Relaxed structures: amorphous Ag19Si11Te70

A learned potential made each cell by melting and quenching, and DFT then relaxed it at 0 K.

A cell of the glass, with its volume free (Ag18Si11Te68), relaxed in r2SCAN+rVV10:
97
Lattice="14.4643 0 0 0 14.4643 0 0 0 14.4643" pbc="T T T"
Si 12.303 2.627 0.281
Ag 11.585 11.185 0.863
Te 14.285 10.735 1.25
Te 8.558 14.453 1.189
Si 2.998 4.664 1.332
Te 12.688 0.306 1.358
Te 3.828 0.285 1.528
Te 1.989 6.987 1.53
Te 3.605 10.453 1.514
Si 4.998 12.525 1.794
Ag 0.972 0.227 1.889
Te 11.629 4.495 1.862
Te 1.196 3.055 2.033
Te 5.804 8.638 2.103
Ag 8.923 3.863 2.244
Te 9.416 11.884 2.376
Te 6.409 2.45 2.508
Te 4.827 4.692 3.117
Te 7.726 6.339 3.122
Te 9.869 1.159 3.512
Ag 7.416 10.209 3.578
Te 10.227 7.362 3.696
Te 13.704 8.617 3.65
Te 1.463 12.871 3.978
Te 6.097 12.886 4.078
Ag 3.149 10.718 4.301
Te 12.556 3.004 4.417
Si 10.102 13.255 4.428
Ag 4.929 0.973 4.606
Te 0.411 4.773 4.706
Ag 5.109 8.589 4.788
Te 12.558 12.967 4.893
Si 1.376 9.154 4.953
Te 2.682 6.981 5.056
Ag 12.051 10.313 5.08
Te 9.418 9.556 5.33
Te 2.234 0.689 5.481
Te 8.22 4.407 5.544
Ag 10.981 5.279 5.472
Te 13.351 6.814 6.008
Te 5.132 11.104 6.349
Te 8.805 12.555 6.531
Te 4.635 3.149 6.558
Ag 0.904 12.922 6.717
Te 8.871 1.836 6.802
Ag 1.758 3.318 6.855
Te 13.324 1.889 7.008
Ag 4.038 13.561 6.975
Te 5.919 7.179 7.15
Te 0.792 10.184 7.359
Te 8.696 6.217 7.814
Te 11.283 13.406 7.777
Te 12.592 9.741 7.874
Si 11.05 2.428 8.053
Te 1.751 6.203 8.23
Te 11.4 4.911 8.304
Te 4.937 1.189 8.54
Ag 4.388 5.404 8.671
Te 4.863 9.226 8.801
Te 14.226 14.069 8.904
Te 7.762 1.257 9.502
Te 1.52 2.149 9.72
Ag 0.87 8.403 9.758
Te 9.105 8.413 9.982
Te 10.818 0.874 10.061
Te 7.682 12.04 10.197
Si 6.95 9.641 10.317
Te 4.863 12.521 10.354
Te 6.221 4.477 10.475
Te 2.35 4.791 10.539
Te 13.566 3.484 10.81
Te 12.825 7.352 10.762
Te 11.846 11.269 10.769
Te 1.569 12.585 10.912
Ag 8.592 5.802 10.979
Te 1.8 9.954 11.883
Te 11.024 4.888 12.078
Te 6.313 1.351 12.253
Si 12.335 9.281 12.302
Te 4.057 7.377 12.41
Si 5.184 13.634 12.647
Si 5.46 5.289 12.714
Te 5.982 9.331 12.696
Ag 8.411 7.93 12.844
Te 10.992 12.79 12.972
Te 10.3 2.352 13.196
Te 13.494 14.004 13.25
Te 2.764 13.834 13.433
Si 14.345 9.454 13.528
Te 0.043 3.173 13.551
Te 3.824 3.585 13.667
Te 0.301 6.899 13.668
Te 7.51 5.552 14.077
Te 10.668 8.762 14.13
Ag 12.015 6.358 14.311
Te 6.702 12.332 14.3
Ag 7.691 2.661 14.391

A cell of the glass, with its volume free (Ag20Si11Te72), relaxed in r2SCAN+rVV10:
103
Lattice="14.805 0 0 0 14.805 0 0 0 14.805" pbc="T T T"
Te 12.188 2.297 0.006
Ag 0.618 14.682 0.05
Si 5.942 1.554 0.139
Te 7.048 7.442 0.11
Te 9.862 7.869 0.396
Te 4.663 9.96 0.517
Te 6.677 13.933 0.51
Te 2.731 5.986 0.557
Te 1.022 8.313 0.562
Te 9.521 14.299 0.923
Te 12.361 10.687 1.343
Te 12.967 0.117 1.521
Ag 6.008 5.326 1.527
Te 0.426 11.486 1.469
Te 3.394 12.315 1.663
Te 8.156 10.596 1.858
Te 2.394 0.37 2.037
Te 5.034 2.844 2.107
Ag 4.351 7.736 2.222
Te 12.304 7.646 2.513
Ag 7.737 3.074 2.671
Te 1.262 4.857 2.713
Te 11.439 4.881 2.692
Si 9.378 12.551 2.813
Ag 5.976 12.075 2.954
Te 8.465 5.603 3.632
Te 11.723 12.042 3.724
Ag 6.494 9.363 3.823
Te 9.606 1.414 3.85
Te 13.659 1.384 3.913
Te 14.784 6.982 3.931
Si 0.485 10.806 3.986
Si 1.11 0.229 4.177
Te 2.454 9.084 4.215
Te 5.776 6.528 4.336
Si 8.418 14.033 4.371
Te 5.909 14.473 4.41
Ag 13.291 9.697 4.786
Te 4.49 10.815 5.206
Te 4.127 4.219 5.363
Te 1.245 12.818 5.43
Te 10.194 7.055 5.796
Te 8.538 9.469 5.8
Te 2.408 1.586 5.881
Te 12.185 4.646 6.032
Te 8.717 1.835 6.625
Si 8.633 14.051 6.686
Te 1.07 5.743 6.852
Te 6.166 13.307 7.049
Te 12.417 8.626 7.108
Te 4.595 9.015 7.347
Te 13.107 1.26 7.494
Ag 0.594 2.979 7.507
Si 13.451 6.307 7.51
Te 10.662 12.885 7.505
Si 7.087 8.679 7.705
Ag 4.183 0.453 7.754
Te 5.244 3.111 7.77
Ag 10.681 3.277 8.019
Te 7.095 6.177 8.069
Te 1.073 10.2 8.103
Te 0.012 14.244 8.707
Te 9.818 6.143 8.922
Ag 10.831 10.409 8.944
Te 2.837 6.321 9.037
Te 13.847 11.651 9.242
Ag 13.281 3.267 9.427
Si 3.669 3.978 9.656
Te 7.882 10.062 9.657
Te 5.109 11.6 9.769
Te 12.917 6.006 9.928
Te 3.26 13.918 9.967
Te 6.919 1.215 10.143
Te 1.653 2.596 10.145
Ag 2.612 10.316 10.388
Te 11.559 13.948 10.376
Te 10.671 2.607 10.839
Ag 6.639 6.197 10.81
Te 0.891 7.295 11.312
Te 11.224 9.176 11.424
Te 9.023 13.175 11.387
Si 5.198 14.77 11.392
Te 9.434 5.106 11.546
Ag 0.195 4.552 11.579
Te 4.706 4.553 11.82
Te 7.171 8.574 12.034
Ag 13.113 2.363 12.09
Te 0.044 0.189 12.186
Te 3.601 7.969 12.155
Ag 8.729 1.036 12.268
Te 5.959 12.508 12.365
Te 1.562 11.507 12.729
Te 12.724 13.323 12.892
Te 10.156 11.198 13.063
Te 13.702 8.566 13.197
Te 4.002 1.21 13.292
Ag 7.028 5.082 13.489
Si 2.676 9.598 13.831
Ag 13.23 5.953 13.863
Ag 3.242 13.399 13.905
Te 14.639 3.623 14.249
Te 8.077 2.693 14.345
Te 10.684 5.259 14.786

A cell of the glass, with its volume free (Ag18Si11Te68), relaxed in r2SCAN+rVV10:
97
Lattice="14.4629 0 0 0 14.4629 0 0 0 14.4629" pbc="T T T"
Te 11.282 5.56 0.175
Ag 6.954 13.297 0.25
Te 4.861 9.31 0.316
Si 13.3 11.883 0.258
Te 0.552 7.956 0.414
Te 8.345 1.334 0.81
Te 14.262 14.12 0.895
Te 12.053 2.851 1.12
Si 3.612 4.88 1.257
Te 5.137 2.91 1.549
Te 1.282 4.051 1.816
Te 8.525 7.86 1.949
Te 10.414 14.142 1.91
Te 8.825 11.883 1.961
Te 4.831 13.065 2.16
Te 12.754 8.45 2.351
Si 13.499 10.869 2.375
Te 1.582 10.943 2.62
Te 8.201 3.649 2.749
Ag 2.233 8.251 2.65
Te 5.502 10.416 2.843
Te 4.284 6.507 3.035
Si 10.688 3.283 3.173
Te 2.047 0.648 3.487
Te 12.412 12.518 3.934
Te 10.303 9.12 3.998
Te 11.848 5.287 4.193
Te 6.368 14.406 4.164
Te 7.625 6.398 4.311
Te 10.757 1.215 4.618
Ag 2.703 4.601 4.683
Te 3.807 1.987 5.019
Si 10.005 6.797 5.074
Ag 7.953 2.247 5.221
Te 1.36 7.085 5.158
Te 2.307 12.014 5.18
Ag 0.293 13.934 5.347
Te 7.16 11.77 5.42
Te 13.819 2.078 5.668
Ag 10.151 12.151 5.714
Te 5.762 4.549 6.596
Ag 1.711 9.694 6.56
Ag 3.686 6.36 6.683
Te 1.499 3.329 6.935
Te 13.612 6.741 6.918
Te 4.446 9.118 6.994
Te 13.402 10.443 7
Te 9.632 3.814 7.248
Te 7.492 9.407 7.195
Si 6.104 12.913 7.447
Te 7.37 0.683 7.53
Ag 11.625 1.889 7.478
Te 10.063 6.765 7.607
Te 10.423 9.788 7.602
Te 13.489 13.153 7.697
Te 3.634 13.26 7.841
Te 10.028 14.031 7.814
Ag 3.553 1.583 7.884
Ag 12.637 4.463 8.437
Si 6.013 4.52 9.065
Si 0.275 7.398 9.088
Si 4.152 8.04 9.309
Te 0.835 9.869 9.297
Te 2.46 6.122 9.362
Te 6.796 11.444 9.413
Te 13.527 2.068 9.595
Te 8.331 3.569 9.741
Ag 1.789 2.586 10.063
Te 6.229 6.868 10.133
Te 4.602 2.774 10.205
Ag 9.269 12.755 10.169
Ag 11.025 8.836 10.279
Te 12.841 6.68 10.608
Te 5.607 13.782 10.754
Te 3.339 9.764 11.007
Te 11.576 11.526 11.054
Te 14.124 12.844 11.186
Te 2.103 0.166 11.691
Te 8.863 8.812 11.996
Te 12.556 1.973 12.22
Te 10.028 4.885 12.233
Te 7.934 14.34 12.208
Te 1.314 4.386 12.369
Ag 13.003 8.752 12.514
Ag 8.082 11.402 12.548
Ag 2.828 8.094 13.14
Te 0.393 10.753 13.061
Si 0.205 0.918 13.218
Te 7.582 4.106 13.249
Te 3.924 5.569 13.233
Te 5.296 11.585 13.152
Ag 13.71 6.001 13.352
Te 10.902 12.125 13.735
Te 3.77 1.358 14.026
Te 10.646 8.633 14.118
Si 1.542 2.619 14.16
Te 6.659 6.664 14.175

A cell of the glass, with its volume free (Ag20Si11Te72), relaxed in r2SCAN+rVV10:
103
Lattice="14.7194 0 0 0 14.7194 0 0 0 14.7194" pbc="T T T"
Te 11.792 0.001 0.003
Te 11.67 8.627 0.12
Si 6.349 12.855 0.167
Si 7.196 10.669 0.374
Te 12.971 4.093 0.55
Ag 10.473 6.174 0.581
Te 8.866 3.895 0.659
Si 4.563 14.233 0.784
Si 1.821 10.867 0.858
Te 9.553 11.368 0.92
Te 5.932 1.594 1.038
Si 0.917 8.713 1.071
Te 14.669 12.506 1.06
Te 8.05 14.32 1.399
Te 2.562 6.836 1.606
Te 7.717 7.06 1.892
Te 5.941 9.226 2.061
Te 1.262 2.389 2.302
Te 11.581 14.699 2.79
Ag 14.47 4.636 2.985
Te 11.688 5.991 3.001
Te 3.28 10.994 2.974
Te 11.194 3.062 3.088
Te 3.608 13.759 3.114
Ag 13.118 11.941 3.241
Ag 8.103 3.37 3.268
Te 14.451 9.086 3.273
Te 4.827 4.586 3.459
Ag 14.283 0.585 3.632
Te 3.283 2.431 4.209
Te 9.25 9.502 4.236
Te 7.555 11.852 4.28
Te 0.891 6.737 4.363
Te 7.324 1.028 4.673
Ag 3.646 6.869 4.822
Te 13.207 3.028 5.078
Ag 10.246 6.936 5.231
Te 0.202 13.116 5.246
Te 8.14 5.268 5.321
Te 11.398 11.213 5.353
Te 9.918 0.353 5.817
Si 9.354 12.609 5.891
Te 12.607 7.852 6.05
Te 5.551 8.609 6.142
Ag 5.391 5.061 6.204
Ag 8.307 8.457 6.617
Te 5.77 2.034 6.749
Ag 12.027 5.093 6.653
Te 5.03 11.649 6.68
Ag 2.223 11.961 6.861
Te 12.725 13.71 6.899
Te 1.203 9.304 7.089
Te 3.752 14.352 7.1
Te 9.583 3.814 7.178
Te 2.557 5.374 7.227
Te 0.783 1.646 7.659
Te 8.857 11.75 8.246
Si 2.543 7.633 8.383
Si 4.724 8.429 8.548
Te 12.266 8.829 8.618
Ag 12.751 11.532 8.601
Te 7.155 13.904 8.575
Te 6.362 4.688 8.827
Te 13.611 5.533 8.97
Te 9.561 8.138 9.022
Ag 10.52 5.5 9.191
Si 14.152 3.123 9.256
Te 0.761 11.527 9.285
Te 11.877 1.934 9.463
Te 4.688 10.719 9.589
Te 3.71 3.962 9.681
Te 3.867 14.595 9.903
Si 1.469 0.734 9.951
Te 8.503 1.124 9.966
Ag 12.408 14.043 10.027
Te 6.271 7.197 10.149
Te 1.831 7.446 10.783
Te 11.063 11.776 11.005
Te 1.026 2.921 11.245
Te 0.164 13.731 11.229
Ag 2.423 10.168 11.305
Te 9.024 4.541 11.432
Ag 12.514 5.621 11.508
Ag 9.356 9.481 11.51
Ag 3.846 5.904 11.731
Te 11.211 2.896 12.034
Te 14.35 9.52 12.103
Te 5.053 3.446 12.341
Te 6.733 12.949 12.34
Te 7.27 1.095 12.495
Te 10.303 6.893 12.672
Te 6.878 9.818 12.698
Ag 9.324 12.144 13.032
Te 12.858 11.582 13.249
Te 14.602 5.659 13.385
Te 3.309 11.459 13.623
Te 2.857 14.635 13.69
Te 4.183 7.437 14.006
Te 13.931 1.656 14.053
Ag 9.487 1.44 14.218
Si 14.064 8.021 14.161
Te 3.034 2.815 14.378
Te 6.353 5.602 14.597

A cell of the glass, with its volume free (Ag18Si11Te68), relaxed in r2SCAN+rVV10:
97
Lattice="14.4217 0 0 0 14.4217 0 0 0 14.4217" pbc="T T T"
Si 1.084 1.174 0.049
Te 6.882 3.138 0.005
Si 10.845 3.513 0.021
Te 1.367 5.5 0.626
Te 9.33 13.091 0.692
Te 7.476 5.816 1.047
Ag 11.235 8.614 1.009
Te 0.343 13.417 1.104
Te 3.119 11.804 1.168
Ag 12.671 2.679 1.523
Te 5.802 10.823 1.599
Te 9.337 2.115 1.708
Ag 3.407 1.471 1.893
Te 0.943 2.932 2.005
Te 6.358 14.282 2.233
Te 8.764 8.433 2.256
Te 5.739 2.713 2.603
Te 12.487 10.822 2.642
Te 4.369 7.872 2.812
Te 13.226 6.596 2.897
Te 2.004 9.413 2.886
Te 11.535 0.854 3.269
Ag 10.422 12.585 3.346
Te 11.012 4.88 3.47
Ag 8.27 3.59 3.787
Te 2.739 14.272 3.975
Si 9.489 6.805 4.078
Si 12.586 8.838 4.092
Ag 8.436 10.501 4.08
Si 5.151 13.645 4.372
Te 5.581 11.122 4.507
Te 3.361 6.11 4.816
Ag 0.529 5.88 5.014
Te 7.385 5.879 5.051
Ag 2.717 10.207 5.405
Te 8.388 1.033 5.468
Si 10.835 8.087 5.464
Te 14.315 13.201 5.539
Te 0.024 3.132 5.615
Te 0.139 8.834 5.708
Ag 12.533 1.031 5.913
Te 9.144 12.69 5.867
Te 4.754 2.595 6.016
Si 6.041 0.456 6.184
Ag 2.229 1.465 6.214
Te 9.17 9.523 6.627
Te 12.931 11.182 6.827
Te 3.723 7.93 6.871
Te 12.286 6.746 7.023
Te 2.506 12.384 7.038
Te 9.43 3.492 7.157
Ag 11.265 13.394 7.501
Ag 8.046 7.06 7.555
Te 5.252 11.377 7.92
Te 1.259 5.938 8.084
Te 5.469 4.585 8.183
Te 13.9 3.674 8.317
Si 5.817 13.791 8.289
Te 11.226 1.674 8.358
Ag 0.578 10.723 8.612
Te 10.159 5.699 8.737
Te 1.865 1.778 8.955
Te 5.863 7.452 9.2
Te 8.109 14.116 9.381
Ag 1.509 13.419 9.49
Te 13.139 13.71 9.559
Te 8.897 10.982 9.72
Te 4.267 0.459 9.958
Te 2.608 9.481 9.97
Te 12.683 9.519 10.098
Te 6.163 3.192 10.463
Te 2.475 5.398 10.603
Te 9.936 8.636 10.938
Te 8.381 4.743 11.266
Si 1.65 7.648 11.505
Ag 0.208 4.092 11.558
Te 12.44 5.834 11.683
Te 1.794 11.731 11.68
Te 12.016 12.286 11.674
Te 7.068 7.538 11.79
Si 13.741 7.979 11.861
Si 7.961 11.441 12.015
Te 7.668 13.944 12.18
Te 10.138 2.338 12.258
Te 5.797 10.16 12.315
Te 14.182 1.504 12.366
Te 3.997 12.839 13.013
Ag 14.013 11.717 13.504
Te 11.659 0.172 13.564
Te 3.483 1.581 13.559
Te 3.659 4.572 13.684
Te 2.761 8.038 13.741
Te 9.723 10.704 13.701
Ag 13.215 4.547 14.027
Ag 5.301 6.947 14.031
Te 9.999 5.955 14.091
Te 13.631 9.025 14.123

A cell of the glass, with its volume free (Ag20Si11Te72), relaxed in r2SCAN+rVV10:
103
Lattice="14.8085 0 0 0 14.8085 0 0 0 14.8085" pbc="T T T"
Te 10.607 11.614 0.075
Te 5.352 6.644 0.192
Te 5.011 11.581 0.505
Te 8.602 0.537 1.058
Si 7.756 6.554 1.102
Te 11.655 7.259 1.243
Te 14.441 3.08 1.263
Ag 2.032 8.173 1.354
Te 8.216 9.045 1.447
Te 13.975 10.083 1.603
Te 11.785 2.433 1.78
Si 1.724 12.794 1.989
Ag 12.418 12.246 2.238
Te 14.493 14.214 2.224
Ag 10.576 4.958 2.331
Te 3.797 14.191 2.403
Te 4.458 7.404 2.739
Ag 5.661 9.954 2.762
Te 4.786 3.283 3.034
Te 7.847 5.004 3.027
Te 0.795 6.543 3.221
Te 7.777 12.138 3.216
Te 2.536 1.725 3.411
Te 1.53 10.648 3.392
Te 13.373 8.168 3.572
Te 10.696 13.383 4.087
Ag 6.784 7.428 4.279
Te 9.196 8.583 4.646
Te 8.174 1.345 4.689
Te 4.19 11.548 4.733
Te 11.557 4.565 4.897
Te 14.021 1.187 5.206
Ag 2.371 7.403 5.282
Si 8.221 10.803 5.349
Te 6.414 13.963 5.276
Ag 14.494 11.336 5.387
Te 5.92 3.125 5.541
Te 12.898 13.617 5.968
Si 10.118 11.945 6.123
Te 13.193 6.304 6.329
Te 4.917 7.672 6.374
Te 11.995 10.318 6.596
Te 0.377 4.254 6.783
Te 9.334 4.734 6.769
Si 4.627 10.144 6.779
Te 1.723 12.772 7.004
Te 3.704 4.524 7.058
Te 9.452 1.877 7.201
Te 0.907 8.841 7.192
Te 2.531 1.979 7.275
Ag 10.065 8.215 7.292
Si 6.82 10.845 7.291
Te 13.076 2.456 7.587
Si 2.625 10.562 7.941
Te 5.689 0.029 8.011
Te 9.627 13.48 8.143
Ag 1.512 6.367 8.351
Si 7.133 12.85 8.523
Te 6.993 4.566 8.851
Te 7.941 9.221 8.867
Te 11.394 6.435 8.969
Ag 5.974 7.191 8.962
Te 14.461 12.943 8.977
Ag 12.763 10.763 9.217
Ag 14.328 0.896 9.44
Ag 4.153 4.795 9.886
Ag 3.857 13.672 9.871
Te 2.311 1.294 9.965
Te 10.34 2.798 10.228
Te 13.475 8.25 10.228
Te 2.888 10.898 10.381
Ag 5.6 9.736 10.631
Te 1.406 4.858 10.731
Si 8.531 4.56 10.813
Te 1.927 7.601 10.92
Te 6.398 12.386 10.948
Te 10.606 10.99 10.957
Ag 1.225 13.104 11.186
Te 9.683 6.779 11.256
Te 4.684 7.261 11.47
Ag 10.402 13.624 11.53
Te 4.968 2.71 11.627
Te 8.56 0.805 11.758
Te 13.939 1.382 12.19
Te 12.528 3.75 12.204
Te 7.14 4.126 12.893
Te 12.791 8.213 12.947
Si 12.024 10.676 12.994
Ag 8.47 11.894 12.99
Te 14.11 12.086 13.183
Te 2.596 14.064 13.335
Te 7.785 9.171 13.435
Ag 5.024 9.316 13.606
Te 12.172 14.292 13.648
Te 7.078 14.162 13.835
Te 3.406 2.625 13.948
Te 2.256 9.582 13.853
Te 10.248 1.902 14.024
Te 14.426 5.152 14.199
Te 9.677 5.767 14.443
Te 2.483 5.157 14.625
Ag 0.652 0.761 14.698
Si 2.588 11.969 14.771
